Relaxed structures from a DFT study of Au on Mo's site in free-standing monolayer 2H-MoSe2

They can include metastable forms and reference structures, such as a clean host or a free molecule. Learned potentials proposed many of the starting structures, and made any amorphous part.

A slab (AuMo35Se72, charge +1), relaxed in r2SCAN+rVV10:
108
Lattice="19.822 0 0 -9.911 17.1663 0 0 0 19" pbc="T T F"
Se 8.101 16.119 7.672
Se 9.899 1.91 7.83
Se 13.19 1.912 7.798
Se 16.514 1.948 7.785
Se -1.643 4.815 7.841
Se 8.254 4.764 7.84
Se 11.557 4.771 7.819
Se 14.861 4.782 7.82
Se -3.306 7.637 7.831
Se 3.304 7.627 7.845
Se 6.604 7.616 7.829
Se 9.912 7.62 7.819
Se 13.214 7.628 7.817
Se -4.95 10.484 7.83
Se -1.655 10.489 7.833
Se 1.641 10.483 7.827
Se 4.938 10.469 7.81
Se 8.251 10.464 7.798
Se 11.573 10.477 7.819
Se -6.564 13.335 7.84
Se -0.012 13.346 7.827
Se 3.272 13.333 7.794
Se 6.559 13.286 7.757
Se 9.943 13.322 7.784
Se -1.655 16.214 7.846
Se 1.625 16.208 7.81
Se 4.876 16.201 7.757
Se 6.597 1.913 7.87
Se 1.664 4.795 7.872
Se 4.956 4.756 7.87
Se 0.001 7.636 7.852
Se -3.299 13.349 7.852
Se -4.929 16.21 7.872
Se 3.288 1.898 7.96
Se -0.019 1.959 7.992
Se -8.233 16.171 7.994
Mo 4.936 14.293 9.425
Mo 8.23 14.269 9.36
Mo 6.565 17.153 9.359
Mo 6.63 0 9.527
Mo 9.915 0.002 9.489
Mo 13.19 0.002 9.456
Mo 8.266 2.863 9.506
Mo 11.559 2.863 9.476
Mo 14.845 2.854 9.456
Mo 18.079 2.952 9.523
Mo -3.31 5.735 9.492
Mo 0.007 5.746 9.529
Mo 3.317 5.742 9.527
Mo 6.613 5.726 9.506
Mo 9.912 5.722 9.484
Mo 13.21 5.725 9.478
Mo -1.659 8.59 9.498
Mo 1.654 8.592 9.502
Mo 4.96 8.585 9.489
Mo 8.26 8.577 9.475
Mo 11.564 8.575 9.478
Mo 14.859 8.578 9.487
Mo -6.599 11.431 9.492
Mo -3.302 11.434 9.498
Mo -0.003 11.442 9.49
Mo 3.298 11.442 9.472
Mo 6.596 11.419 9.455
Mo 9.895 11.425 9.455
Mo 11.592 14.178 9.522
Mo -4.934 14.3 9.529
Mo -1.643 14.302 9.502
Mo 1.647 14.301 9.472
Mo 4.975 2.872 9.555
Mo 1.658 2.987 9.609
Mo -6.498 17.108 9.608
Au 0.528 0.311 9.771
Se 8.324 16.246 10.932
Se 13.207 1.9 11.126
Se 16.482 1.868 11.103
Se 11.564 4.767 11.138
Se 14.849 4.755 11.131
Se 6.618 7.643 11.15
Se 9.912 7.629 11.138
Se 13.206 7.623 11.143
Se 1.658 10.506 11.148
Se 4.957 10.502 11.135
Se 8.25 10.485 11.125
Se 11.543 10.48 11.131
Se 0.016 13.349 11.149
Se 9.859 13.334 11.104
Se 3.314 13.357 11.118
Se 6.608 13.36 11.076
Se 1.663 16.207 11.135
Se 4.966 16.207 11.076
Se 3.339 1.927 11.233
Se 6.644 1.914 11.189
Se 9.929 1.908 11.15
Se -1.681 4.829 11.194
Se 4.98 4.796 11.189
Se 8.275 4.777 11.157
Se 1.677 4.885 11.234
Se -3.319 7.638 11.151
Se -0.005 7.666 11.168
Se 3.318 7.665 11.166
Se -4.956 10.472 11.151
Se -1.65 10.492 11.157
Se -6.572 13.296 11.193
Se -3.276 13.329 11.167
Se -4.846 16.176 11.233
Se -1.614 16.207 11.166
Se -0.031 2.184 11.328
Se -8.043 16.049 11.324

A slab (AuMo35Se72, charge +1, net moment 4 μB), relaxed in r2SCAN+rVV10:
108
Lattice="19.822 0 0 -9.911 17.1663 0 0 0 19" pbc="T T F"
Se 6.624 1.911 7.839
Se 9.914 1.909 7.838
Se 13.203 1.907 7.841
Se -0.029 2.052 7.829
Se -1.659 4.837 7.81
Se 1.666 4.833 7.816
Se 4.969 4.779 7.839
Se 8.265 4.77 7.84
Se 11.562 4.769 7.841
Se 14.858 4.774 7.841
Se -3.31 7.641 7.839
Se 3.311 7.643 7.838
Se 6.612 7.629 7.838
Se 9.912 7.626 7.841
Se 13.212 7.626 7.837
Se 0.002 7.653 7.841
Se -4.947 10.477 7.839
Se -1.648 10.492 7.837
Se 1.65 10.493 7.837
Se 4.949 10.481 7.839
Se 8.255 10.479 7.841
Se 11.565 10.478 7.841
Se -6.55 13.309 7.81
Se -3.281 13.339 7.841
Se 0.002 13.347 7.837
Se 3.287 13.34 7.843
Se 6.556 13.316 7.809
Se -8.147 16.113 7.829
Se -4.891 16.19 7.816
Se -1.635 16.21 7.838
Se 1.641 16.21 7.839
Se 4.9 16.184 7.809
Se 3.326 1.918 7.852
Se 16.506 1.906 7.856
Se 9.905 13.339 7.855
Se 8.194 16.174 7.926
Mo 9.914 0.004 9.5
Au 0.451 0.259 9.489
Mo 4.979 2.873 9.497
Mo 8.269 2.863 9.499
Mo 11.558 2.861 9.5
Mo 14.848 2.869 9.499
Mo -1.71 2.988 9.497
Mo 1.691 2.979 9.495
Mo -3.308 5.739 9.499
Mo 0.002 5.747 9.498
Mo 3.313 5.742 9.498
Mo 6.615 5.727 9.499
Mo 9.913 5.722 9.499
Mo 13.212 5.726 9.499
Mo -1.655 8.592 9.499
Mo 1.657 8.593 9.499
Mo 4.961 8.581 9.5
Mo 8.258 8.577 9.5
Mo 11.566 8.576 9.499
Mo 14.862 8.579 9.499
Mo -6.594 11.43 9.499
Mo -3.296 11.434 9.499
Mo 0.001 11.443 9.5
Mo 3.298 11.435 9.5
Mo 6.593 11.432 9.5
Mo 9.909 11.422 9.499
Mo -8.177 14.189 9.497
Mo 8.17 14.199 9.499
Mo -4.931 14.293 9.498
Mo -1.639 14.303 9.499
Mo 1.642 14.303 9.5
Mo 4.94 14.295 9.5
Mo -6.484 17.139 9.495
Mo 6.472 17.14 9.499
Mo -3.281 17.162 9.498
Mo 3.287 17.158 9.5
Se 3.324 1.918 11.138
Se 16.507 1.907 11.142
Se 9.906 13.34 11.142
Se 8.194 16.173 11.073
Se 6.622 1.911 11.157
Se 9.913 1.91 11.161
Se 13.204 1.908 11.158
Se -0.028 2.043 11.157
Se -1.658 4.836 11.186
Se 1.665 4.829 11.178
Se 4.968 4.777 11.157
Se 8.265 4.77 11.158
Se 11.561 4.769 11.158
Se 14.858 4.775 11.158
Se -3.309 7.641 11.159
Se 3.311 7.642 11.16
Se 6.612 7.628 11.161
Se 9.912 7.626 11.158
Se 13.212 7.626 11.161
Se 0.002 7.652 11.157
Se -4.947 10.478 11.159
Se -1.648 10.491 11.162
Se 1.65 10.492 11.162
Se 4.949 10.48 11.161
Se 8.255 10.479 11.158
Se 11.565 10.478 11.158
Se -6.551 13.31 11.186
Se -3.282 13.34 11.157
Se 0.002 13.347 11.162
Se 3.287 13.34 11.157
Se 6.557 13.316 11.191
Se -8.155 16.119 11.157
Se -4.894 16.192 11.179
Se -1.636 16.211 11.16
Se 1.641 16.21 11.161
Se 4.901 16.184 11.191

A slab (AuMo35Se72, charge +2, net moment 3 μB), relaxed in HSE06:
108
Lattice="19.6876 0 0 -9.8438 17.05 0 0 0 19" pbc="T T F"
Se 6.57 1.897 7.84
Se 9.84 1.897 7.843
Se 13.103 1.897 7.85
Se -0.046 2.07 7.819
Se 4.929 4.74 7.839
Se 8.202 4.735 7.845
Se 11.474 4.736 7.846
Se -1.66 4.812 7.811
Se 1.651 4.808 7.814
Se 14.746 4.751 7.846
Se -3.29 7.594 7.842
Se 0.001 7.605 7.844
Se 3.289 7.593 7.845
Se 6.563 7.573 7.842
Se 9.839 7.569 7.846
Se 13.118 7.573 7.842
Se -4.912 10.403 7.842
Se -1.633 10.423 7.843
Se 1.646 10.428 7.845
Se 4.922 10.416 7.849
Se 8.195 10.399 7.849
Se 11.487 10.394 7.846
Se -6.507 13.206 7.811
Se -3.258 13.248 7.845
Se 6.539 13.244 7.831
Se 0.009 13.261 7.845
Se -8.074 15.975 7.82
Se -4.854 16.074 7.814
Se -1.623 16.102 7.845
Se 1.639 16.105 7.849
Se 4.895 16.091 7.832
Se 3.283 1.895 7.85
Se 16.364 1.906 7.855
Se 9.833 13.218 7.854
Se 3.282 13.262 7.857
Se 8.193 16.097 7.951
Mo 9.846 0.007 9.5
Mo 16.301 0.009 9.515
Au 0.437 0.253 9.452
Mo 4.931 2.846 9.49
Mo 8.201 2.839 9.497
Mo 11.469 2.843 9.501
Mo 14.733 2.86 9.502
Mo 1.635 2.957 9.481
Mo 17.958 2.966 9.49
Mo -3.294 5.707 9.497
Mo 0 5.707 9.493
Mo 3.285 5.693 9.494
Mo 6.559 5.683 9.497
Mo 9.838 5.68 9.499
Mo 13.113 5.689 9.499
Mo -1.646 8.535 9.497
Mo 1.646 8.537 9.498
Mo 4.93 8.523 9.5
Mo 8.197 8.511 9.501
Mo 11.483 8.512 9.499
Mo 14.759 8.521 9.498
Mo -6.548 11.344 9.497
Mo 9.843 11.329 9.501
Mo -3.275 11.357 9.498
Mo 0.005 11.369 9.5
Mo 3.284 11.363 9.503
Mo 6.557 11.36 9.505
Mo 8.159 14.112 9.515
Mo 11.548 14.069 9.491
Mo -4.901 14.196 9.493
Mo -1.628 14.207 9.498
Mo 1.639 14.212 9.503
Mo 4.929 14.212 9.509
Mo -6.465 16.987 9.482
Mo -3.27 17.048 9.494
Mo 3.273 17.048 9.506
Se 3.275 1.89 11.116
Se 6.563 1.898 11.148
Se -0.045 2.034 11.128
Se 4.925 4.734 11.148
Se 0 7.6 11.148
Se 3.287 7.587 11.15
Se -3.262 13.25 11.148
Se -8.107 15.994 11.128
Se 8.151 16.071 11.115
Se 9.836 1.898 11.156
Se 13.102 1.901 11.156
Se 16.37 1.919 11.151
Se 8.2 4.734 11.15
Se 11.474 4.738 11.154
Se -1.655 4.807 11.175
Se 1.647 4.794 11.165
Se 14.747 4.754 11.153
Se -3.289 7.593 11.153
Se 6.562 7.569 11.156
Se 9.84 7.568 11.153
Se 13.119 7.574 11.156
Se -4.912 10.404 11.154
Se -1.635 10.422 11.153
Se 1.643 10.424 11.156
Se 4.92 10.412 11.156
Se 8.197 10.396 11.156
Se 11.491 10.394 11.153
Se -6.508 13.212 11.176
Se 6.534 13.235 11.188
Se 9.846 13.217 11.15
Se 0.005 13.26 11.156
Se 3.277 13.258 11.153
Se -4.868 16.079 11.166
Se -1.63 16.103 11.15
Se 1.633 16.105 11.157
Se 4.885 16.091 11.189

A slab (AuMo35Se72, charge +2, net moment 1 μB), relaxed in HSE06:
108
Lattice="19.6876 0 0 -9.8438 17.05 0 0 0 19" pbc="T T F"
Se 3.301 1.906 7.812
Se 6.584 1.898 7.834
Se -0.043 2.122 7.758
Se -1.667 4.818 7.808
Se 1.659 4.831 7.796
Se 4.936 4.753 7.834
Se 0 7.612 7.848
Se 3.293 7.605 7.85
Se -6.505 13.197 7.808
Se -3.252 13.243 7.848
Se -8.027 15.951 7.758
Se -4.831 16.071 7.796
Se -1.611 16.099 7.849
Se 9.848 1.896 7.856
Se 13.106 1.89 7.875
Se 16.359 1.885 7.884
Se 8.208 4.739 7.853
Se 11.477 4.735 7.863
Se 14.743 4.741 7.864
Se -3.294 7.594 7.853
Se 6.566 7.581 7.856
Se 9.839 7.572 7.863
Se 13.116 7.572 7.857
Se -4.914 10.4 7.853
Se -1.633 10.424 7.853
Se 1.648 10.433 7.86
Se 4.925 10.424 7.872
Se 8.19 10.404 7.875
Se 11.478 10.397 7.864
Se 9.812 13.225 7.884
Se 0.016 13.261 7.86
Se 3.289 13.265 7.888
Se 6.546 13.258 7.881
Se 1.646 16.102 7.872
Se 4.911 16.09 7.881
Se 8.243 16.126 8.057
Au 0.45 0.259 9.322
Mo 1.644 2.958 9.438
Mo -6.459 16.994 9.438
Mo 9.846 0.006 9.514
Mo 4.934 2.848 9.471
Mo 8.203 2.841 9.502
Mo 11.471 2.843 9.52
Mo 14.733 2.854 9.527
Mo 17.959 2.965 9.479
Mo -3.291 5.704 9.506
Mo 0.002 5.705 9.485
Mo 3.287 5.698 9.489
Mo 6.562 5.684 9.502
Mo 9.839 5.68 9.513
Mo 13.114 5.689 9.516
Mo -1.646 8.534 9.506
Mo 1.646 8.537 9.506
Mo 4.928 8.523 9.514
Mo 8.198 8.512 9.52
Mo 11.484 8.513 9.516
Mo 14.758 8.52 9.511
Mo -6.549 11.348 9.506
Mo 9.839 11.332 9.527
Mo -3.276 11.357 9.506
Mo 0.003 11.368 9.513
Mo 3.281 11.362 9.527
Mo 6.554 11.357 9.538
Mo 11.548 14.071 9.479
Mo -4.902 14.199 9.485
Mo -1.628 14.207 9.506
Mo 1.637 14.211 9.527
Mo -3.265 17.047 9.489
Mo 3.269 17.047 9.538
Mo 16.297 0.001 9.588
Mo 8.15 14.113 9.588
Mo 4.924 14.209 9.553
Se 3.27 1.888 11.078
Se 6.555 1.898 11.141
Se -0.035 1.98 11.065
Se 4.921 4.727 11.141
Se 1.647 4.774 11.147
Se 0.001 7.59 11.15
Se -3.27 13.255 11.15
Se -8.146 16.029 11.065
Se -4.886 16.089 11.147
Se 9.83 1.899 11.169
Se 13.098 1.905 11.183
Se 16.385 1.941 11.178
Se 8.196 4.732 11.159
Se 11.473 4.74 11.17
Se -1.641 4.798 11.17
Se 14.751 4.758 11.169
Se -3.286 7.59 11.164
Se 3.283 7.579 11.157
Se 6.559 7.563 11.169
Se 9.842 7.566 11.17
Se 13.121 7.575 11.172
Se -4.913 10.408 11.164
Se -1.639 10.42 11.164
Se 1.636 10.417 11.171
Se 4.912 10.401 11.181
Se 8.199 10.39 11.183
Se 11.496 10.396 11.169
Se -6.509 13.229 11.17
Se 6.515 13.209 11.241
Se 9.874 13.219 11.178
Se -0.004 13.258 11.171
Se 3.264 13.251 11.184
Se 8.068 16.025 11.229
Se -1.638 16.104 11.157
Se 1.62 16.103 11.181
Se 4.853 16.088 11.242

A slab (AuMo35Se72, charge +1, net moment 2 μB), relaxed in HSE06:
108
Lattice="19.6876 0 0 -9.8438 17.05 0 0 0 19" pbc="T T F"
Se -0.05 2.148 7.681
Se -8.009 15.933 7.682
Se 3.307 1.909 7.753
Se 6.592 1.898 7.795
Se 9.857 1.896 7.83
Se 8.215 4.743 7.825
Se 11.484 4.736 7.843
Se 14.749 4.735 7.847
Se -1.675 4.828 7.772
Se 1.658 4.844 7.752
Se 4.94 4.759 7.795
Se -3.295 7.597 7.83
Se -0.003 7.618 7.816
Se 3.293 7.61 7.817
Se 6.571 7.588 7.83
Se 9.844 7.577 7.843
Se 13.118 7.573 7.841
Se -4.913 10.398 7.83
Se -1.634 10.424 7.827
Se 1.647 10.435 7.833
Se 4.922 10.427 7.845
Se 11.475 10.406 7.847
Se -6.501 13.186 7.772
Se -3.248 13.238 7.817
Se 0.016 13.259 7.833
Se -4.82 16.063 7.752
Se -1.606 16.097 7.817
Se 1.648 16.099 7.845
Se 13.117 1.891 7.854
Se 16.367 1.85 7.88
Se 8.196 10.414 7.854
Se 9.787 13.249 7.879
Se 3.288 13.265 7.862
Se 6.551 13.266 7.888
Se 4.921 16.091 7.888
Se 8.23 16.118 8.005
Au 0.472 0.273 9.209
Mo 4.934 2.848 9.422
Mo -1.718 2.977 9.44
Mo 1.639 2.957 9.373
Mo 0.001 5.71 9.447
Mo 3.287 5.7 9.449
Mo -8.125 14.074 9.44
Mo -4.898 14.196 9.448
Mo -6.463 16.99 9.374
Mo -3.264 17.047 9.449
Mo 9.845 0.003 9.485
Mo 8.206 2.841 9.469
Mo 11.477 2.843 9.497
Mo 14.745 2.85 9.51
Mo -3.289 5.709 9.482
Mo 6.563 5.685 9.469
Mo 9.843 5.683 9.49
Mo 13.119 5.688 9.496
Mo -1.646 8.536 9.479
Mo 1.645 8.537 9.474
Mo 4.926 8.524 9.485
Mo 8.201 8.517 9.496
Mo 11.485 8.517 9.496
Mo 14.761 8.523 9.491
Mo -6.544 11.347 9.482
Mo 6.549 11.348 9.513
Mo 9.84 11.344 9.51
Mo -3.274 11.357 9.479
Mo 0.001 11.367 9.486
Mo 3.277 11.362 9.501
Mo -1.628 14.206 9.475
Mo 1.635 14.206 9.501
Mo 4.905 14.198 9.542
Mo 3.259 17.047 9.513
Mo 8.149 14.155 9.598
Mo 6.49 17.029 9.599
Se -0.036 1.938 10.978
Se 3.259 1.881 11.016
Se -8.185 16.05 10.978
Se 6.548 1.898 11.099
Se 9.83 1.898 11.137
Se 4.918 4.721 11.098
Se 8.195 4.731 11.127
Se 11.476 4.739 11.147
Se -1.634 4.798 11.14
Se 1.644 4.759 11.096
Se 14.761 4.755 11.147
Se -3.282 7.592 11.14
Se 0.004 7.587 11.118
Se 3.282 7.573 11.122
Se 6.558 7.564 11.137
Se 9.842 7.569 11.147
Se 13.123 7.577 11.15
Se -4.91 10.411 11.14
Se -1.639 10.42 11.137
Se 1.633 10.413 11.142
Se 11.499 10.406 11.147
Se -6.507 13.236 11.14
Se -3.271 13.259 11.118
Se -0.009 13.257 11.142
Se -4.9 16.095 11.097
Se -1.644 16.105 11.122
Se 13.106 1.901 11.16
Se 16.403 1.927 11.16
Se 4.908 10.399 11.154
Se 8.2 10.399 11.16
Se 3.252 13.244 11.167
Se 6.511 13.202 11.208
Se 9.87 13.242 11.16
Se 1.616 16.101 11.154
Se 4.846 16.086 11.209
Se 8.024 15.998 11.319

A slab (AuMo35Se72, charge +1), relaxed in HSE06:
108
Lattice="19.6876 0 0 -9.8438 17.05 0 0 0 19" pbc="T T F"
Se 8.036 16.002 7.683
Se 9.831 1.897 7.838
Se 13.099 1.899 7.807
Se 16.401 1.936 7.796
Se 8.197 4.732 7.847
Se 11.478 4.74 7.827
Se 14.76 4.749 7.829
Se -1.632 4.784 7.849
Se -3.284 7.586 7.837
Se 6.558 7.564 7.837
Se 9.844 7.568 7.826
Se 13.124 7.576 7.825
Se -4.917 10.414 7.837
Se -1.644 10.419 7.839
Se 1.631 10.414 7.834
Se 4.905 10.399 7.817
Se 8.193 10.391 7.806
Se 11.494 10.406 7.828
Se -6.522 13.246 7.849
Se 3.252 13.245 7.803
Se 6.516 13.195 7.768
Se 9.875 13.228 7.793
Se -0.011 13.257 7.834
Se 1.615 16.099 7.818
Se 4.841 16.094 7.768
Se 6.552 1.9 7.878
Se 4.922 4.724 7.877
Se 1.654 4.771 7.877
Se 0.001 7.587 7.858
Se 3.283 7.579 7.852
Se -3.276 13.259 7.859
Se -4.89 16.097 7.877
Se -1.641 16.104 7.853
Se 3.264 1.885 7.97
Se -0.012 1.956 7.998
Se -8.172 16.065 8.003
Mo 4.902 14.197 9.429
Mo 8.177 14.169 9.367
Mo 6.52 17.037 9.365
Mo 6.586 -0.002 9.528
Mo 9.848 0.001 9.49
Mo 13.098 0.003 9.458
Mo 8.209 2.843 9.506
Mo 11.48 2.844 9.477
Mo 14.742 2.833 9.458
Mo 17.956 2.932 9.526
Mo -3.287 5.699 9.492
Mo 0.008 5.711 9.529
Mo 3.293 5.708 9.527
Mo 6.567 5.687 9.506
Mo 9.844 5.683 9.485
Mo 13.12 5.687 9.479
Mo -1.648 8.534 9.497
Mo 1.643 8.537 9.501
Mo 4.925 8.528 9.489
Mo 8.203 8.517 9.476
Mo 11.485 8.516 9.478
Mo 14.759 8.521 9.486
Mo 6.55 11.34 9.457
Mo 9.825 11.346 9.457
Mo -6.552 11.354 9.492
Mo -3.279 11.357 9.497
Mo -0.003 11.366 9.49
Mo 3.276 11.366 9.473
Mo 11.509 14.081 9.524
Mo -4.898 14.203 9.529
Mo -1.631 14.206 9.502
Mo 1.637 14.205 9.473
Mo 4.941 2.853 9.556
Mo 1.643 2.979 9.608
Mo -6.448 16.984 9.608
Au 0.524 0.312 9.771
Se 8.263 16.132 10.929
Se 9.86 1.896 11.144
Se 13.114 1.888 11.122
Se 16.368 1.859 11.101
Se 11.485 4.736 11.132
Se 14.748 4.723 11.124
Se -3.297 7.588 11.144
Se 6.572 7.591 11.143
Se 9.845 7.577 11.132
Se 13.117 7.572 11.136
Se -4.922 10.402 11.144
Se -1.638 10.422 11.15
Se 1.647 10.437 11.142
Se 4.922 10.431 11.129
Se 8.192 10.41 11.121
Se 11.465 10.408 11.124
Se 9.792 13.237 11.103
Se 0.017 13.259 11.142
Se 3.292 13.267 11.113
Se 6.563 13.266 11.073
Se 1.651 16.097 11.129
Se 4.93 16.099 11.073
Se 3.316 1.915 11.224
Se 6.598 1.9 11.182
Se 8.218 4.744 11.15
Se -1.67 4.801 11.186
Se 4.946 4.764 11.182
Se 1.667 4.862 11.229
Se -0.006 7.618 11.161
Se 3.296 7.617 11.16
Se -6.527 13.206 11.186
Se -3.253 13.238 11.16
Se -4.807 16.064 11.229
Se -1.602 16.096 11.16
Se -0.029 2.183 11.317
Se -7.983 15.937 11.311

A slab (AuMo35Se72, charge +1, net moment 4 μB), relaxed in HSE06:
108
Lattice="19.6876 0 0 -9.8438 17.05 0 0 0 19" pbc="T T F"
Se 6.578 1.898 7.847
Se 9.844 1.897 7.845
Se 13.11 1.894 7.848
Se -0.027 2.043 7.84
Se 4.932 4.748 7.847
Se 8.207 4.738 7.848
Se 11.48 4.737 7.848
Se 14.755 4.744 7.847
Se -1.65 4.806 7.818
Se 1.653 4.805 7.823
Se -3.289 7.591 7.845
Se -0.001 7.602 7.847
Se 3.287 7.594 7.844
Se 6.565 7.577 7.845
Se 9.842 7.574 7.848
Se 13.12 7.575 7.844
Se -4.914 10.406 7.845
Se -1.638 10.421 7.843
Se 1.636 10.421 7.843
Se 4.912 10.409 7.844
Se 8.195 10.407 7.848
Se 11.486 10.406 7.847
Se -6.507 13.218 7.818
Se -3.261 13.249 7.847
Se 3.261 13.249 7.848
Se 6.508 13.224 7.816
Se 0 13.256 7.843
Se -8.087 16.004 7.84
Se -4.856 16.08 7.823
Se -1.624 16.1 7.844
Se 1.627 16.099 7.844
Se 4.863 16.074 7.816
Se 3.303 1.907 7.864
Se 16.389 1.895 7.865
Se 9.836 13.246 7.865
Se 8.131 16.061 7.935
Mo 9.845 0.003 9.499
Au 0.443 0.255 9.494
Mo 8.211 2.843 9.499
Mo 11.477 2.842 9.499
Mo 4.945 2.855 9.498
Mo 14.742 2.851 9.499
Mo -1.7 2.97 9.499
Mo 1.679 2.967 9.497
Mo -3.288 5.703 9.499
Mo 0 5.711 9.499
Mo 3.288 5.707 9.499
Mo 6.568 5.689 9.499
Mo 9.844 5.683 9.499
Mo 13.12 5.688 9.499
Mo -1.646 8.535 9.499
Mo 1.644 8.536 9.499
Mo 4.925 8.524 9.499
Mo 8.2 8.519 9.499
Mo 11.485 8.518 9.499
Mo 14.76 8.522 9.499
Mo 9.84 11.342 9.499
Mo -6.549 11.351 9.499
Mo -3.275 11.357 9.499
Mo -0.001 11.366 9.498
Mo 3.273 11.357 9.499
Mo 6.543 11.353 9.499
Mo -8.121 14.093 9.499
Mo 8.11 14.099 9.501
Mo -4.898 14.195 9.499
Mo -1.629 14.205 9.499
Mo 1.628 14.206 9.499
Mo 4.901 14.196 9.499
Mo -6.435 17.02 9.497
Mo -3.257 17.043 9.499
Mo 3.26 17.04 9.5
Mo 6.421 17.024 9.501
Se 3.303 1.907 11.131
Se 16.389 1.897 11.134
Se -0.001 7.602 11.15
Se -3.26 13.248 11.15
Se 3.261 13.249 11.149
Se 9.837 13.245 11.134
Se 8.119 16.054 11.077
Se 6.578 1.898 11.15
Se 9.844 1.897 11.154
Se 13.11 1.894 11.15
Se -0.027 2.037 11.152
Se 4.932 4.747 11.15
Se 8.207 4.738 11.15
Se 11.481 4.737 11.151
Se 14.755 4.744 11.15
Se -1.65 4.807 11.179
Se 1.653 4.803 11.174
Se -3.289 7.591 11.152
Se 3.286 7.594 11.153
Se 6.564 7.577 11.153
Se 9.843 7.574 11.151
Se 13.121 7.575 11.154
Se -4.914 10.406 11.152
Se -1.638 10.421 11.154
Se 1.636 10.422 11.154
Se 4.911 10.409 11.154
Se 8.195 10.406 11.15
Se 11.486 10.406 11.15
Se -6.506 13.218 11.179
Se 6.506 13.223 11.184
Se 0 13.256 11.154
Se -8.093 16.008 11.153
Se -4.857 16.079 11.174
Se -1.624 16.099 11.153
Se 1.626 16.098 11.154
Se 4.861 16.073 11.184

A slab (AuMo35Se72, charge +1), relaxed in HSE06:
108
Lattice="19.6876 0 0 -9.8438 17.05 0 0 0 19" pbc="T T F"
Se -0.044 2.148 7.683
Se -8.006 15.937 7.684
Se 3.308 1.909 7.758
Se 6.593 1.898 7.799
Se 9.857 1.895 7.834
Se 8.215 4.742 7.828
Se 11.483 4.735 7.845
Se 14.748 4.733 7.85
Se -1.674 4.821 7.779
Se 1.658 4.846 7.755
Se 4.94 4.76 7.799
Se -3.296 7.595 7.833
Se -0.004 7.617 7.819
Se 3.293 7.611 7.82
Se 6.57 7.588 7.833
Se 9.843 7.576 7.845
Se 13.117 7.573 7.843
Se -4.915 10.398 7.833
Se -1.635 10.423 7.83
Se 1.646 10.435 7.836
Se 4.92 10.427 7.847
Se 11.474 10.405 7.85
Se -6.506 13.19 7.779
Se -3.25 13.238 7.82
Se 0.015 13.258 7.836
Se -4.818 16.063 7.756
Se -1.606 16.096 7.82
Se 1.647 16.097 7.848
Se 13.115 1.889 7.856
Se 16.365 1.853 7.879
Se 8.194 10.412 7.856
Se 9.788 13.245 7.879
Se 3.287 13.264 7.865
Se 6.552 13.265 7.892
Se 4.921 16.092 7.893
Se 8.239 16.123 8.017
Au 0.484 0.28 9.218
Mo 4.935 2.849 9.426
Mo 1.639 2.962 9.378
Mo 17.965 2.965 9.444
Mo 11.55 14.075 9.445
Mo -6.459 16.989 9.379
Mo 9.846 0.002 9.488
Mo 8.206 2.841 9.472
Mo 11.477 2.843 9.5
Mo 14.743 2.847 9.513
Mo -3.289 5.706 9.485
Mo 0.002 5.709 9.451
Mo 3.287 5.701 9.452
Mo 6.563 5.685 9.472
Mo 9.842 5.682 9.492
Mo 13.118 5.687 9.499
Mo -1.647 8.535 9.482
Mo 1.643 8.536 9.478
Mo 4.925 8.525 9.488
Mo 8.201 8.517 9.499
Mo 11.484 8.517 9.499
Mo 14.76 8.522 9.493
Mo -6.547 11.348 9.485
Mo 6.548 11.346 9.516
Mo 9.837 11.344 9.513
Mo -3.276 11.356 9.482
Mo -0.001 11.366 9.489
Mo 3.276 11.362 9.504
Mo -4.899 14.197 9.451
Mo -1.63 14.205 9.478
Mo 1.634 14.205 9.504
Mo 4.904 14.198 9.545
Mo -3.263 17.046 9.453
Mo 3.257 17.047 9.516
Mo 8.155 14.158 9.6
Mo 6.496 17.033 9.601
Se -0.031 1.942 10.985
Se 3.261 1.883 11.019
Se -8.179 16.052 10.986
Se 6.549 1.898 11.102
Se 9.83 1.897 11.14
Se 4.918 4.722 11.102
Se 8.194 4.731 11.13
Se 11.476 4.738 11.15
Se -1.635 4.792 11.14
Se 1.646 4.762 11.101
Se 14.76 4.754 11.15
Se -3.283 7.59 11.143
Se 0.002 7.587 11.121
Se 3.281 7.574 11.126
Se 6.558 7.564 11.14
Se 9.842 7.569 11.15
Se -4.912 10.411 11.143
Se -1.641 10.419 11.14
Se 1.632 10.413 11.145
Se 11.496 10.405 11.149
Se -6.511 13.238 11.141
Se -3.273 13.258 11.121
Se -0.01 13.256 11.145
Se -4.897 16.094 11.102
Se -1.643 16.104 11.126
Se 13.104 1.9 11.164
Se 16.4 1.928 11.165
Se 13.123 7.576 11.152
Se 4.907 10.399 11.158
Se 8.197 10.397 11.164
Se 3.252 13.244 11.171
Se 6.512 13.203 11.21
Se 9.87 13.238 11.165
Se 1.616 16.1 11.158
Se 4.847 16.087 11.21
Se 8.031 16.002 11.317
